Relaxed structures: P63/mmc Al5C3N(0001) on Pnma GeSe(100)

7 cells of Al5C3N(0001) on 4 of GeSe(100), with [1-540] along [021]; the film is strained by +4.0% and −0.5% in the plane and −0.6% along its normal. The learned potential PET-MAD placed the film on the substrate, for up to three pairs of terminations. DFT then relaxed up to 6 Å on each side of the interface, with the rest of the substrate held and the rest of the film rigid, and the same atoms of each slab alone.

The interface (70 Al, 42 C, 40 Ge, 14 N and 40 Se atoms), relaxed in r2SCAN+rVV10:
206
Lattice="7.5709 4.5711 0 -7.5709 4.5711 0 0 0 60.48" pbc="T T F"
Ge -0.952 2.819 7.132
Ge 2.833 2.819 7.132
Ge -0.952 7.391 7.132
Ge 2.833 7.391 7.132
Se -6.628 4.536 7.343
Se -2.842 4.536 7.343
Se 0.943 4.536 7.343
Se 4.729 4.536 7.343
Se -0.948 2.262 9.604
Se 2.837 2.262 9.604
Se -0.948 6.833 9.604
Se 2.837 6.833 9.604
Ge -6.627 5.123 9.82
Ge -2.841 5.123 9.82
Ge 0.944 5.123 9.82
Ge 4.729 5.123 9.82
Ge -4.732 4.04 12.648
Ge -0.946 4.04 12.648
Ge 2.839 4.04 12.648
Ge 6.625 4.04 12.648
Se -2.839 2.337 12.916
Se 0.946 2.337 12.916
Se -2.839 6.908 12.916
Se 0.946 6.908 12.916
Se -4.732 4.623 15.144
Se -0.946 4.623 15.144
Se 2.839 4.623 15.144
Se 6.625 4.623 15.144
Ge -2.839 1.754 15.412
Ge 0.946 1.754 15.412
Ge -2.839 6.325 15.412
Ge 0.946 6.325 15.412
Ge -0.946 2.817 18.1
Ge 2.839 2.817 18.1
Ge -0.946 7.388 18.1
Ge 2.839 7.388 18.1
Se -6.625 4.519 18.368
Se -2.839 4.519 18.368
Se 0.946 4.519 18.368
Se 4.732 4.519 18.368
Se -0.946 2.234 20.596
Se 2.839 2.234 20.596
Se -0.946 6.805 20.596
Se 2.839 6.805 20.596
Ge -6.625 5.103 20.864
Ge -2.839 5.103 20.864
Ge 0.946 5.103 20.864
Ge 4.732 5.103 20.864
Ge -4.732 4.04 23.552
Ge -0.946 4.04 23.552
Ge 2.839 4.04 23.552
Ge 6.625 4.04 23.552
Se -2.839 2.337 23.82
Se 0.946 2.337 23.82
Se -2.839 6.908 23.82
Se 0.946 6.908 23.82
Se -4.732 4.623 26.048
Se -0.946 4.623 26.048
Se 2.839 4.623 26.048
Se 6.625 4.623 26.048
Ge -2.839 1.754 26.316
Ge 0.946 1.754 26.316
Ge -2.839 6.325 26.316
Ge 0.946 6.325 26.316
Ge 2.818 2.848 29.038
Ge -0.95 7.455 29.021
Ge 2.84 7.402 29.136
Ge -0.964 2.784 29.178
Se -6.604 4.557 29.26
Se 4.705 4.557 29.274
Se -2.825 4.508 29.415
Se 0.904 4.509 29.393
Se 2.809 2.287 31.54
Se -0.916 6.962 31.57
Se -0.992 2.116 31.694
Se 2.819 6.786 31.687
Ge -6.636 5.023 31.797
Ge 4.655 4.981 31.855
Ge 0.875 5.182 31.905
Ge -2.839 5.29 31.86
Al -1.541 1.833 34.614
Al 3.843 3.752 34.64
Al 0.602 4.402 34.616
Al -2.645 5.047 34.628
Al 2.766 7.043 34.562
Al -0.493 7.671 34.605
Al 1.694 1.154 34.692
C 4.199 5.703 34.83
C 0.948 6.353 34.84
C -0.142 0.468 34.852
C 2.026 3.086 34.894
C -1.212 3.746 34.899
C -4.468 4.386 34.882
C -2.308 6.993 34.865
Al -0.134 0.482 36.801
Al 2.035 3.122 36.822
Al -1.199 3.769 36.82
Al -4.445 4.395 36.812
Al 4.206 5.725 36.783
Al 0.963 6.368 36.784
Al -2.292 7.013 36.803
C 1.659 1.108 37.8
C -1.582 1.762 37.799
C 3.829 3.733 37.797
C 0.586 4.388 37.811
C -2.663 5.032 37.812
C 2.749 6.987 37.794
C -0.498 7.643 37.79
Al 0.208 2.379 38.791
Al -3.034 3.036 38.792
Al 5.608 4.352 38.788
Al 2.375 5.012 38.791
Al -0.867 5.657 38.792
Al -4.117 6.299 38.791
Al 1.285 8.266 38.788
C 0.219 2.404 40.705
C -3.026 3.057 40.705
C 5.626 4.363 40.705
C 2.382 5.016 40.705
C -0.863 5.669 40.705
C -4.108 6.322 40.705
C 1.3 8.281 40.705
Al 1.641 1.07 40.986
Al -1.603 1.723 40.986
Al 3.805 3.682 40.986
Al 0.56 4.335 40.986
Al -2.685 4.988 40.986
Al 2.723 6.947 40.986
Al -0.522 7.6 40.986
N 1.639 1.073 42.958
N -1.605 1.726 42.958
Al 0.214 2.404 42.958
Al -3.03 3.057 42.958
N 3.802 3.685 42.958
N 0.558 4.338 42.958
Al 5.622 4.363 42.958
N -2.687 4.991 42.958
Al 2.377 5.016 42.958
Al -0.867 5.669 42.958
Al -4.112 6.322 42.958
N 2.721 6.95 42.958
N -0.524 7.603 42.958
Al 1.296 8.281 42.958
Al 1.641 1.072 44.929
Al -1.604 1.725 44.929
Al 3.804 3.684 44.929
Al 0.559 4.337 44.929
Al -2.685 4.99 44.929
Al 2.722 6.949 44.929
Al -0.522 7.603 44.929
C 0.218 2.407 45.211
C -3.026 3.06 45.211
C 5.626 4.366 45.211
C 2.381 5.019 45.211
C -0.863 5.672 45.211
C -4.108 6.325 45.211
C 1.3 8.284 45.211
Al 0.207 2.389 47.129
Al -3.037 3.042 47.129
Al 5.615 4.348 47.129
Al 2.37 5.001 47.129
Al -0.874 5.654 47.129
Al -4.119 6.307 47.129
Al 1.289 8.266 47.129
C 1.662 1.104 48.116
C -1.583 1.757 48.116
C 3.825 3.716 48.116
C 0.58 4.369 48.116
C -2.665 5.022 48.116
C 2.743 6.981 48.116
C -0.502 7.634 48.116
Al -0.125 0.482 49.102
Al 2.038 3.094 49.102
Al -1.207 3.747 49.102
Al -4.452 4.4 49.102
Al 4.201 5.706 49.102
Al 0.956 6.359 49.102
Al -2.288 7.012 49.102
C -0.132 0.467 51.013
C 2.031 3.079 51.013
C -1.214 3.732 51.013
C -4.458 4.385 51.013
C 4.194 5.691 51.013
C 0.95 6.344 51.013
C -2.295 6.997 51.013
Al 1.691 1.15 51.325
Al -1.553 1.803 51.325
Al 3.854 3.762 51.325
Al 0.61 4.415 51.325
Al -2.635 5.068 51.325
Al 2.773 7.027 51.325
Al -0.472 7.68 51.325
Al -0.129 0.476 53.196
Al 2.034 3.088 53.196
Al -1.21 3.741 53.196
Al -4.455 4.394 53.196
Al 4.197 5.7 53.196
Al 0.953 6.354 53.196
Al -2.292 7.006 53.196
N 1.688 1.148 53.335
N -1.557 1.801 53.335
N 3.851 3.76 53.335
N 0.606 4.413 53.335
N -2.639 5.066 53.335
N 2.769 7.025 53.335
N -0.476 7.678 53.335

The strained slab of P63/mmc Al5C3N(0001) alone (70 Al, 42 C and 14 N atoms), relaxed in r2SCAN+rVV10:
126
Lattice="7.5709 4.5711 0 -7.5709 4.5711 0 0 0 32" pbc="T T F"
Al 1.679 1.152 6.665
Al -1.565 1.805 6.665
Al 3.842 3.764 6.665
Al 0.597 4.417 6.665
Al -2.647 5.07 6.665
Al 2.76 7.029 6.665
Al -0.484 7.683 6.665
C -0.14 0.474 6.871
C 2.022 3.086 6.871
C -1.222 3.739 6.871
C -4.467 4.392 6.871
C 4.186 5.698 6.871
C 0.94 6.351 6.871
C -2.304 7.004 6.871
Al -0.129 0.494 8.809
Al 2.034 3.106 8.809
Al -1.21 3.759 8.809
Al -4.455 4.412 8.809
Al 4.198 5.718 8.809
Al 0.953 6.371 8.809
Al -2.292 7.024 8.809
C 1.66 1.116 9.806
C -1.585 1.769 9.806
C 3.823 3.728 9.806
C 0.578 4.381 9.806
C -2.667 5.034 9.806
C 2.741 6.993 9.806
C -0.503 7.646 9.806
Al 0.203 2.389 10.796
Al -3.042 3.042 10.796
Al 5.611 4.348 10.796
Al 2.366 5.001 10.796
Al -0.879 5.654 10.796
Al -4.123 6.307 10.796
Al 1.285 8.266 10.796
C 0.211 2.405 12.711
C -3.034 3.058 12.711
C 5.619 4.364 12.711
C 2.374 5.017 12.711
C -0.871 5.67 12.711
C -4.116 6.323 12.711
C 1.292 8.282 12.711
Al 1.633 1.071 12.991
Al -1.611 1.724 12.991
Al 3.797 3.683 12.991
Al 0.552 4.336 12.991
Al -2.693 4.989 12.991
Al 2.715 6.948 12.991
Al -0.53 7.601 12.991
N 1.631 1.074 14.963
N -1.613 1.727 14.963
Al 0.206 2.405 14.964
Al -3.038 3.058 14.964
N 3.795 3.686 14.963
N 0.55 4.339 14.963
Al 5.614 4.364 14.964
N -2.695 4.992 14.963
Al 2.369 5.017 14.964
Al -0.875 5.67 14.964
Al -4.12 6.323 14.964
N 2.713 6.951 14.963
N -0.532 7.604 14.963
Al 1.288 8.282 14.964
Al 1.633 1.073 16.934
Al -1.612 1.726 16.934
Al 3.796 3.685 16.934
Al 0.551 4.338 16.934
Al -2.693 4.991 16.934
Al 2.715 6.95 16.934
Al -0.53 7.603 16.934
C 0.21 2.407 17.216
C -3.034 3.06 17.216
C 5.618 4.366 17.216
C 2.373 5.019 17.216
C -0.871 5.672 17.216
C -4.116 6.325 17.216
C 1.292 8.284 17.216
Al 0.199 2.389 19.134
Al -3.045 3.042 19.134
Al 5.607 4.348 19.134
Al 2.362 5.001 19.134
Al -0.882 5.654 19.134
Al -4.127 6.307 19.134
Al 1.281 8.266 19.134
C 1.654 1.105 20.121
C -1.591 1.758 20.121
C 3.817 3.717 20.121
C 0.572 4.37 20.121
C -2.672 5.023 20.121
C 2.735 6.982 20.121
C -0.509 7.635 20.121
Al -0.133 0.482 21.108
Al 2.03 3.095 21.108
Al -1.215 3.748 21.108
Al -4.459 4.401 21.108
Al 4.193 5.707 21.108
Al 0.948 6.36 21.108
Al -2.296 7.013 21.108
C -0.14 0.467 23.018
C 2.023 3.079 23.018
C -1.221 3.732 23.018
C -4.466 4.385 23.018
C 4.186 5.691 23.018
C 0.942 6.344 23.018
C -2.303 6.997 23.018
Al 1.683 1.15 23.33
Al -1.561 1.803 23.33
Al 3.846 3.763 23.33
Al 0.602 4.416 23.33
Al -2.643 5.069 23.33
Al 2.765 7.028 23.33
Al -0.48 7.681 23.33
Al -0.137 0.477 25.201
Al 2.026 3.089 25.201
Al -1.218 3.742 25.201
Al -4.463 4.395 25.201
Al 4.19 5.701 25.201
Al 0.945 6.354 25.201
Al -2.3 7.007 25.201
N 1.68 1.149 25.341
N -1.565 1.802 25.341
N 3.843 3.761 25.341
N 0.598 4.414 25.341
N -2.646 5.067 25.341
N 2.761 7.026 25.341
N -0.483 7.679 25.341

The interface (70 Al, 42 C, 40 Ge, 14 N and 40 Se atoms), relaxed in r2SCAN+rVV10:
206
Lattice="7.5709 4.5711 0 -7.5709 4.5711 0 0 0 60.48" pbc="T T F"
Ge -0.952 2.819 7.075
Ge 2.833 2.819 7.075
Ge -0.952 7.391 7.075
Ge 2.833 7.391 7.075
Se -6.628 4.536 7.287
Se -2.842 4.536 7.287
Se 0.943 4.536 7.287
Se 4.729 4.536 7.287
Se -0.948 2.262 9.548
Se 2.837 2.262 9.548
Se -0.948 6.833 9.548
Se 2.837 6.833 9.548
Ge -6.627 5.123 9.763
Ge -2.841 5.123 9.763
Ge 0.944 5.123 9.763
Ge 4.729 5.123 9.763
Ge -4.732 4.04 12.591
Ge -0.946 4.04 12.591
Ge 2.839 4.04 12.591
Ge 6.625 4.04 12.591
Se -2.839 2.337 12.859
Se 0.946 2.337 12.859
Se -2.839 6.908 12.859
Se 0.946 6.908 12.859
Se -4.732 4.623 15.087
Se -0.946 4.623 15.087
Se 2.839 4.623 15.087
Se 6.625 4.623 15.087
Ge -2.839 1.754 15.355
Ge 0.946 1.754 15.355
Ge -2.839 6.325 15.355
Ge 0.946 6.325 15.355
Ge -0.946 2.817 18.043
Ge 2.839 2.817 18.043
Ge -0.946 7.388 18.043
Ge 2.839 7.388 18.043
Se -6.625 4.519 18.311
Se -2.839 4.519 18.311
Se 0.946 4.519 18.311
Se 4.732 4.519 18.311
Se -0.946 2.234 20.539
Se 2.839 2.234 20.539
Se -0.946 6.805 20.539
Se 2.839 6.805 20.539
Ge -6.625 5.103 20.807
Ge -2.839 5.103 20.807
Ge 0.946 5.103 20.807
Ge 4.732 5.103 20.807
Ge -4.732 4.04 23.495
Ge -0.946 4.04 23.495
Ge 2.839 4.04 23.495
Ge 6.625 4.04 23.495
Se -2.839 2.337 23.763
Se 0.946 2.337 23.763
Se -2.839 6.908 23.763
Se 0.946 6.908 23.763
Se -4.732 4.623 25.992
Se -0.946 4.623 25.992
Se 2.839 4.623 25.992
Se 6.625 4.623 25.992
Ge -2.839 1.754 26.259
Ge 0.946 1.754 26.259
Ge -2.839 6.325 26.259
Ge 0.946 6.325 26.259
Ge -4.687 2.831 28.995
Ge -0.89 2.84 29.005
Ge 2.899 2.793 29.108
Ge -0.903 7.353 29.102
Se -2.795 4.543 29.207
Se 1.022 4.525 29.227
Se -6.598 4.511 29.308
Se 4.791 4.495 29.36
Se -0.865 2.317 31.536
Se 2.891 6.851 31.496
Se 2.88 2.181 31.627
Se -0.91 6.718 31.593
Ge -2.816 4.983 31.732
Ge 1.014 5.055 31.716
Ge -6.619 5.104 31.804
Ge 4.791 5.222 31.809
N 0.897 1.693 34.721
N -2.355 2.337 34.73
N 3.053 4.302 34.742
N -0.188 4.952 34.732
N -3.422 5.607 34.723
N 1.978 7.559 34.749
Al 2.717 2.372 34.822
Al -0.538 3.014 34.841
Al -7.017 4.312 34.841
Al 4.875 4.962 34.831
N -1.261 8.22 34.752
Al -3.777 3.66 34.865
Al 1.636 5.625 34.883
Al -1.6 6.292 34.865
Al 0.903 1.688 36.726
Al -2.348 2.333 36.732
Al 3.065 4.297 36.736
Al -0.188 4.948 36.74
Al -3.428 5.609 36.732
Al 1.977 7.569 36.742
Al -1.262 8.227 36.738
C 2.722 2.369 37.03
C -0.525 3.018 37.029
C -3.766 3.678 37.032
C -7.01 4.335 37.038
C 4.882 4.982 37.038
C 1.637 5.633 37.037
C -1.604 6.291 37.034
Al 2.711 2.351 38.945
Al -0.533 3.001 38.944
Al -3.776 3.659 38.947
Al -7.022 4.316 38.949
Al 4.874 4.964 38.949
Al 1.63 5.616 38.949
Al -1.615 6.273 38.947
C 0.924 1.737 39.941
C -2.321 2.39 39.941
C 3.087 4.349 39.941
C -0.157 5.002 39.941
C -3.402 5.655 39.941
C 2.006 7.614 39.941
C -1.239 8.267 39.941
Al -0.866 1.106 40.928
Al 4.542 3.065 40.928
Al 1.297 3.719 40.928
Al -1.948 4.372 40.928
Al -5.192 5.024 40.928
Al 3.46 6.33 40.928
Al 0.216 6.984 40.928
C -0.878 1.087 42.845
C 4.53 3.046 42.845
C 1.285 3.699 42.845
C -1.96 4.353 42.845
C -5.204 5.005 42.845
C 3.448 6.311 42.845
C 0.203 6.965 42.845
Al 0.944 1.769 43.128
Al -2.3 2.422 43.128
Al 3.107 4.381 43.128
Al -0.137 5.034 43.128
Al -3.382 5.687 43.128
Al 2.026 7.646 43.128
Al -1.219 8.299 43.128
Al -0.874 1.089 45.101
N 0.946 1.766 45.1
N -2.299 2.419 45.1
Al 4.534 3.048 45.101
Al 1.29 3.701 45.101
Al -1.955 4.354 45.101
N 3.109 4.378 45.1
Al -5.2 5.007 45.101
N -0.136 5.032 45.1
N -3.381 5.684 45.1
Al 3.453 6.313 45.101
Al 0.208 6.966 45.101
N 2.027 7.644 45.1
N -1.217 8.297 45.1
Al 0.945 1.767 47.074
Al -2.3 2.42 47.074
Al 3.108 4.379 47.074
Al -0.137 5.032 47.074
Al -3.381 5.685 47.074
Al 2.026 7.644 47.074
Al -1.218 8.297 47.074
C -0.878 1.085 47.354
C 4.53 3.044 47.354
C 1.285 3.697 47.354
C -1.959 4.35 47.354
C -5.204 5.003 47.354
C 3.449 6.309 47.354
C 0.204 6.962 47.354
Al -0.869 1.094 49.268
Al 4.539 3.053 49.268
Al 1.294 3.706 49.268
Al -1.951 4.359 49.268
Al -5.195 5.012 49.268
Al 3.457 6.318 49.268
Al 0.212 6.971 49.268
C 0.918 1.718 50.247
C -2.327 2.371 50.247
C 3.081 4.33 50.247
C -0.164 4.983 50.247
C -3.409 5.636 50.247
C 1.999 7.595 50.247
C -1.245 8.248 50.247
Al 2.707 2.342 51.245
Al -0.537 2.995 51.245
Al -3.782 3.648 51.245
Al -7.027 4.301 51.245
Al 4.87 4.954 51.245
Al 1.626 5.607 51.245
Al -1.619 6.26 51.245
C 2.71 2.355 53.188
C -0.534 3.008 53.188
C -3.779 3.661 53.188
C -7.024 4.314 53.188
C 4.873 4.967 53.188
C 1.629 5.62 53.188
C -1.616 6.273 53.188
Al 0.89 1.675 53.402
Al -2.354 2.328 53.402
Al 3.053 4.287 53.402
Al -0.191 4.94 53.402
Al -3.436 5.593 53.402
Al 1.972 7.553 53.402
Al -1.273 8.206 53.402

The strained slab of P63/mmc Al5C3N(0001) alone (70 Al, 42 C and 14 N atoms), relaxed in r2SCAN+rVV10:
126
Lattice="7.5709 4.5711 0 -7.5709 4.5711 0 0 0 32" pbc="T T F"
N 0.9 1.683 6.664
N -2.343 2.336 6.664
N 3.065 4.295 6.664
N -0.179 4.949 6.664
N -3.425 5.602 6.664
N 1.984 7.56 6.664
N -1.261 8.213 6.664
Al 2.718 2.357 6.802
Al -0.526 3.011 6.802
Al -3.77 3.664 6.802
Al -7.014 4.316 6.802
Al 4.882 4.969 6.802
Al 1.638 5.622 6.802
Al -1.607 6.275 6.802
Al 0.903 1.684 8.668
Al -2.342 2.337 8.668
Al 3.066 4.296 8.668
Al -0.179 4.949 8.668
Al -3.423 5.602 8.668
Al 1.984 7.561 8.668
Al -1.26 8.214 8.668
C 2.725 2.366 8.972
C -0.52 3.019 8.972
C -3.764 3.672 8.972
C -7.009 4.325 8.972
C 4.888 4.978 8.972
C 1.644 5.631 8.972
C -1.601 6.284 8.972
Al 2.715 2.35 10.884
Al -0.53 3.003 10.884
Al -3.774 3.656 10.884
Al -7.019 4.309 10.884
Al 4.878 4.962 10.884
Al 1.634 5.615 10.884
Al -1.611 6.268 10.884
C 0.928 1.734 11.878
C -2.317 2.387 11.878
C 3.091 4.346 11.878
C -0.154 4.999 11.878
C -3.399 5.652 11.878
C 2.009 7.611 11.878
C -1.236 8.264 11.878
Al -0.863 1.103 12.866
Al 4.545 3.062 12.866
Al 1.3 3.716 12.866
Al -1.944 4.369 12.866
Al -5.189 5.022 12.866
Al 3.464 6.328 12.866
Al 0.219 6.981 12.866
C -0.875 1.085 14.783
C 4.533 3.044 14.783
C 1.288 3.696 14.783
C -1.956 4.35 14.783
C -5.201 5.003 14.783
C 3.451 6.309 14.783
C 0.207 6.962 14.783
Al 0.948 1.766 15.066
Al -2.297 2.419 15.066
Al 3.111 4.378 15.066
Al -0.134 5.031 15.066
Al -3.378 5.684 15.066
Al 2.029 7.643 15.066
Al -1.215 8.296 15.066
Al -0.87 1.086 17.038
N 0.949 1.764 17.038
N -2.296 2.417 17.038
Al 4.538 3.045 17.038
Al 1.293 3.698 17.038
Al -1.952 4.351 17.038
N 3.112 4.376 17.038
Al -5.196 5.004 17.038
N -0.133 5.029 17.038
N -3.377 5.682 17.038
Al 3.456 6.31 17.038
Al 0.211 6.963 17.038
N 2.03 7.641 17.038
N -1.214 8.294 17.038
Al 0.948 1.764 19.011
Al -2.296 2.417 19.011
Al 3.111 4.376 19.011
Al -0.133 5.029 19.011
Al -3.378 5.682 19.011
Al 2.03 7.641 19.011
Al -1.215 8.294 19.011
C -0.874 1.082 19.291
C 4.534 3.041 19.291
C 1.289 3.694 19.291
C -1.956 4.347 19.291
C -5.2 5 19.291
C 3.452 6.306 19.291
C 0.207 6.96 19.291
Al -0.866 1.091 21.206
Al 4.542 3.05 21.206
Al 1.297 3.703 21.206
Al -1.947 4.356 21.206
Al -5.192 5.009 21.206
Al 3.46 6.315 21.206
Al 0.216 6.968 21.206
C 0.921 1.715 22.184
C -2.324 2.368 22.184
C 3.084 4.327 22.184
C -0.161 4.98 22.184
C -3.405 5.633 22.184
C 2.003 7.592 22.184
C -1.242 8.245 22.184
Al 2.711 2.339 23.183
Al -0.534 2.992 23.183
Al -3.779 3.645 23.183
Al -7.023 4.298 23.183
Al 4.874 4.951 23.183
Al 1.629 5.604 23.183
Al -1.615 6.257 23.183
C 2.714 2.352 25.125
C -0.531 3.005 25.125
C -3.776 3.658 25.125
C -7.02 4.311 25.125
C 4.877 4.964 25.125
C 1.632 5.617 25.125
C -1.613 6.27 25.125
Al 0.894 1.673 25.34
Al -2.351 2.325 25.34
Al 3.057 4.285 25.34
Al -0.188 4.938 25.34
Al -3.433 5.591 25.34
Al 1.975 7.55 25.34
Al -1.27 8.203 25.34
